Relaxed surfaces of IrCo3 (P2/m)

Miller indices refer to the conventional cell with roughly a = 4.4 Å, b = 2.6 Å, c = 8.3 Å, beta = 90.3°. A slab's termination, or an adsorbate's site, needn't be the most stable one. Unless it was free, the lattice is the bulk crystal's, which may come from another functional.

A (001) slab (12 Co and 4 Ir atoms, net moment 24.8 μB), relaxed in r2SCAN:
16
Lattice="2.6216 0 0 0 4.3891 0 0 0 28.5672" pbc="T T F"
Ir 0 0.64 7.176
Co 1.311 2.832 7.219
Co 1.311 1.34 9.202
Co 0 3.481 9.164
Co 0 0.795 11.191
Co 1.311 2.953 11.151
Co 1.311 1.46 13.173
Ir 0 3.625 13.213
Ir 0 0.764 15.355
Co 1.311 2.929 15.394
Co 1.311 1.436 17.416
Co 0 3.594 17.376
Co 0 0.908 19.403
Co 1.311 3.049 19.365
Co 1.311 1.557 21.348
Ir 0 3.749 21.391

A (001) slab with O added as an adsorbate (48 Co, 16 Ir and 1 O atoms, net moment 99.8 μB), relaxed in r2SCAN with the first 32 atoms held:
65
Lattice="5.2431 4.3891 0 -5.2431 4.3891 0 0 0 28.5672" pbc="T T F"
Ir 0 0.64 5.926
Ir -2.622 5.029 5.926
Ir 0 5.029 5.926
Ir 2.622 5.029 5.926
Co -1.311 2.832 5.969
Co 1.311 2.832 5.969
Co -1.311 7.221 5.969
Co 1.311 7.221 5.969
Co -2.622 3.481 7.914
Co 0 3.481 7.914
Co 2.622 3.481 7.914
Co 0 7.87 7.914
Co -1.311 1.34 7.952
Co 1.311 1.34 7.952
Co -1.311 5.729 7.952
Co 1.311 5.729 7.952
Co 0 0.795 9.941
Co -1.311 2.953 9.901
Co 1.311 2.953 9.901
Co -2.622 5.184 9.941
Co 0 5.184 9.941
Co 2.622 5.184 9.941
Co -1.311 7.342 9.901
Co 1.311 7.342 9.901
Co -1.311 1.46 11.923
Co 1.311 1.46 11.923
Co -1.311 5.849 11.923
Co 1.311 5.849 11.923
Ir -2.622 3.625 11.963
Ir 0 3.625 11.963
Ir 2.622 3.625 11.963
Ir 0 8.014 11.963
Ir 0 0.764 14.111
Co -1.31 2.931 14.142
Co 1.31 2.931 14.142
Ir -2.624 5.154 14.107
Ir 0 5.158 14.102
Ir 2.624 5.154 14.107
Co -1.315 7.322 14.15
Co 1.315 7.322 14.15
Co -2.613 3.593 16.141
Co 0 3.598 16.116
Co 2.613 3.593 16.141
Co 0 7.963 16.121
Co -1.302 1.432 16.174
Co 1.302 1.432 16.174
Co -1.322 5.82 16.171
Co 1.322 5.82 16.171
Co -1.277 3.009 18.116
Co 1.277 3.009 18.116
Co 0 5.29 18.13
Co -1.306 7.428 18.111
Co 1.306 7.428 18.111
Co 0 0.85 18.17
Co -2.651 5.274 18.156
Co 2.651 5.274 18.156
Ir -2.591 3.709 20.099
Ir 2.591 3.709 20.099
Ir 0 3.799 20.139
Co -1.329 5.926 20.072
Co 1.329 5.926 20.072
Co -1.328 1.568 20.201
Co 1.328 1.568 20.201
Ir 0 8.027 20.222
O 0 0.856 21.341

A (001) slab with O added as an adsorbate (48 Co, 16 Ir and 1 O atoms, net moment 99.2 μB), relaxed in r2SCAN with the first 32 atoms held:
65
Lattice="5.2431 4.3891 0 -5.2431 4.3891 0 0 0 28.5672" pbc="T T F"
Ir 0 0.64 5.926
Ir -2.622 5.029 5.926
Ir 0 5.029 5.926
Ir 2.622 5.029 5.926
Co -1.311 2.832 5.969
Co 1.311 2.832 5.969
Co -1.311 7.221 5.969
Co 1.311 7.221 5.969
Co -2.622 3.481 7.914
Co 0 3.481 7.914
Co 2.622 3.481 7.914
Co 0 7.87 7.914
Co -1.311 1.34 7.952
Co 1.311 1.34 7.952
Co -1.311 5.729 7.952
Co 1.311 5.729 7.952
Co 0 0.795 9.941
Co -1.311 2.953 9.901
Co 1.311 2.953 9.901
Co -2.622 5.184 9.941
Co 0 5.184 9.941
Co 2.622 5.184 9.941
Co -1.311 7.342 9.901
Co 1.311 7.342 9.901
Co -1.311 1.46 11.923
Co 1.311 1.46 11.923
Co -1.311 5.849 11.923
Co 1.311 5.849 11.923
Ir -2.622 3.625 11.963
Ir 0 3.625 11.963
Ir 2.622 3.625 11.963
Ir 0 8.014 11.963
Ir 0.001 0.774 14.107
Co 1.307 2.939 14.143
Ir -2.623 5.162 14.105
Ir 0.001 5.162 14.105
Ir 2.62 5.163 14.107
Co -1.311 7.329 14.146
Co 1.315 7.328 14.143
Co -1.311 2.94 14.15
Co -2.62 3.601 16.135
Co -0.001 3.601 16.135
Co 2.619 3.606 16.122
Co 0.003 7.995 16.122
Co -1.311 1.446 16.169
Co 1.323 1.445 16.182
Co -1.311 5.835 16.165
Co 1.299 5.834 16.182
Co -0.01 0.926 18.145
Co -1.311 3.054 18.135
Co 1.295 3.052 18.105
Co 2.632 5.315 18.145
Co -1.311 7.431 18.077
Co 1.326 7.441 18.105
Co -2.606 5.273 18.161
Co -0.015 5.273 18.161
Co 1.338 1.53 20.056
Ir 2.616 3.74 20.101
Co 1.283 5.919 20.056
Co -1.311 5.981 20.087
Ir 0.006 8.129 20.101
Co -1.311 1.489 20.18
Ir -2.685 3.766 20.23
Ir 0.064 3.766 20.23
O -1.311 2.954 21.402

A (001) slab with O added as an adsorbate (48 Co, 16 Ir and 1 O atoms, net moment 100.2 μB), relaxed in r2SCAN with the first 32 atoms held:
65
Lattice="5.2431 4.3891 0 -5.2431 4.3891 0 0 0 28.5672" pbc="T T F"
Ir 0 0.64 5.926
Ir -2.622 5.029 5.926
Ir 0 5.029 5.926
Ir 2.622 5.029 5.926
Co -1.311 2.832 5.969
Co 1.311 2.832 5.969
Co -1.311 7.221 5.969
Co 1.311 7.221 5.969
Co -2.622 3.481 7.914
Co 0 3.481 7.914
Co 2.622 3.481 7.914
Co 0 7.87 7.914
Co -1.311 1.34 7.952
Co 1.311 1.34 7.952
Co -1.311 5.729 7.952
Co 1.311 5.729 7.952
Co 0 0.795 9.941
Co -1.311 2.953 9.901
Co 1.311 2.953 9.901
Co -2.622 5.184 9.941
Co 0 5.184 9.941
Co 2.622 5.184 9.941
Co -1.311 7.342 9.901
Co 1.311 7.342 9.901
Co -1.311 1.46 11.923
Co 1.311 1.46 11.923
Co -1.311 5.849 11.923
Co 1.311 5.849 11.923
Ir -2.622 3.625 11.963
Ir 0 3.625 11.963
Ir 2.622 3.625 11.963
Ir 0 8.014 11.963
Ir 0 0.776 14.093
Co -1.308 2.941 14.136
Co 1.308 2.941 14.136
Ir -2.626 5.162 14.108
Ir 0 5.164 14.096
Ir 2.626 5.162 14.108
Co -1.316 7.33 14.144
Co 1.316 7.33 14.144
Co -2.587 3.61 16.145
Co 0 3.616 16.138
Co 2.587 3.61 16.145
Co 0 7.997 16.111
Co -1.299 1.449 16.179
Co 1.299 1.449 16.179
Co -1.31 5.838 16.165
Co 1.31 5.838 16.165
Co -1.273 3.019 18.141
Co 1.273 3.019 18.141
Co -2.648 5.279 18.119
Co 0 5.254 18.122
Co 2.648 5.279 18.119
Co -1.304 7.408 18.054
Co 1.304 7.408 18.054
Co 0 0.853 18.183
Ir -2.655 3.703 20.079
Ir 2.655 3.703 20.079
Co -1.322 5.868 20.057
Co 1.322 5.868 20.057
Ir 0 7.996 20.106
Co -1.32 1.46 20.253
Co 1.32 1.46 20.253
Ir 0 3.776 20.285
O 0 2.141 21.405
